Relaxed surfaces of GaAlSb2 (R3m)

Miller indices refer to the conventional cell with roughly a = 4.4 Å, c = 21.3 Å. A slab's termination, or an adsorbate's site, needn't be the most stable one. Unless it was free, the lattice is the bulk crystal's, which may come from another functional.

A (01-18) slab (7 Al, 7 Ga and 14 Sb atoms), relaxed in r2SCAN+rVV10 with the first 12 atoms held:
28
Lattice="4.3375 0 0 0 12.2654 0 0 0 27.2973" pbc="T T F"
Sb 2.169 4.595 11.486
Ga 0 6.125 11.482
Sb 2.169 10.72 11.475
Al 0 12.254 11.477
Ga 2.169 3.057 13.65
Sb 0 7.652 13.643
Al 2.169 9.186 13.645
Sb 0 1.527 13.654
Sb 2.169 4.584 15.811
Al 0 6.118 15.812
Sb 2.169 10.725 15.822
Ga 0 12.254 15.817
Sb 2.169 4.41 6.866
Sb 2.169 10.526 6.914
Al 0 5.682 7.654
Ga 0 11.811 7.667
Al 2.169 3.127 9.223
Sb 0 1.572 9.328
Sb 0 7.702 9.34
Ga 2.169 9.239 9.257
Sb 0 1.55 17.973
Sb 0 7.715 17.954
Al 2.169 3.102 18.051
Ga 2.169 9.257 18.061
Ga 0 5.695 19.617
Al 0 11.792 19.656
Sb 2.169 4.425 20.391
Sb 2.169 10.501 20.426

A (11-20) slab (7 Al, 7 Ga and 14 Sb atoms), relaxed in r2SCAN+rVV10:
28
Lattice="7.508 0 0 -2.5059 7.0826 0 0 0 27.2926" pbc="T T F"
Sb 2.575 0.816 6.844
Sb 5.112 4.366 6.897
Al 2.804 3.319 7.653
Ga -2.208 6.875 7.661
Al 3.642 0.078 9.193
Ga 6.154 3.607 9.241
Sb 6.165 0.951 9.344
Sb 1.148 4.495 9.322
Sb 2.438 0.925 11.443
Ga 7.445 0.043 11.5
Al 2.424 3.59 11.489
Sb 4.945 4.471 11.463
Al 3.67 0.055 13.646
Sb 6.187 0.94 13.646
Ga 6.18 3.592 13.646
Sb 1.164 4.479 13.646
Ga 7.445 0.043 15.793
Al 2.424 3.59 15.803
Sb 4.945 4.471 15.83
Sb 2.438 0.925 15.85
Sb 6.165 0.951 17.948
Sb 1.148 4.495 17.97
Al 3.642 0.078 18.099
Ga 6.154 3.607 18.052
Al 2.804 3.319 19.639
Ga -2.208 6.875 19.632
Sb 2.575 0.816 20.448
Sb 5.112 4.366 20.395

A (11-26) slab (7 Al, 7 Ga and 14 Sb atoms), relaxed in r2SCAN+rVV10 with the first 12 atoms held:
28
Lattice="7.5128 0 0 2.5043 8.3014 0 0 0 25.8414" pbc="T T F"
Sb 8.765 4.153 10.845
Sb 2.504 8.293 10.838
Al 5.009 0.747 11.302
Ga 6.261 4.903 11.305
Sb 5.009 3.02 12.695
Sb 6.261 7.16 12.687
Ga 2.504 3.77 13.154
Al 3.756 7.915 13.151
Sb 1.252 1.887 14.544
Sb 2.504 6.026 14.537
Ga 6.261 2.637 15.003
Al 7.513 6.782 15
Sb 7.845 2.912 6.946
Sb 8.653 5.729 6.966
Al 5.505 2.998 8.094
Ga 6.619 6.907 8.057
Sb 3.8 1.101 8.888
Sb 4.809 5.33 9.053
Al 1.199 1.955 9.352
Ga 2.261 6.066 9.401
Sb 4.93 0.796 16.342
Sb 6.211 4.887 16.346
Ga 2.383 1.546 16.957
Al 3.73 5.689 16.983
Al 8.293 5.217 17.934
Ga 8.986 7.661 17.922
Sb 2.761 3.672 18.497
Sb 3.968 7.906 18.491

A (01-15) slab (6 Al, 6 Ga and 12 Sb atoms), relaxed in r2SCAN+rVV10 with the first 12 atoms held:
24
Lattice="4.3375 0 0 2.1688 9.4496 0 0 0 30.1145" pbc="T T F"
Ga 4.338 8.945 11.364
Sb 2.169 7.457 11.72
Al 4.338 2.972 12.767
Sb 2.169 1.478 13.118
Ga 2.169 6.457 14.178
Sb 4.338 4.968 14.534
Al 2.169 0.483 15.581
Sb 2.169 8.439 15.931
Ga 4.338 3.968 16.992
Sb 2.169 2.48 17.347
Al 2.169 7.444 18.395
Sb 4.338 5.95 18.745
Sb 2.169 6.176 7.224
Al 4.338 7.581 7.703
Ga 4.338 1.985 8.721
Sb 2.169 0.513 8.84
Al 2.169 5.545 9.843
Sb 4.338 4.057 10.31
Ga 2.169 1.636 19.914
Sb 4.338 0.073 20.062
Al 4.338 4.898 21.261
Sb 2.169 3.394 21.824
Ga 2.169 7.886 22.115
Sb 4.338 6.84 23.149
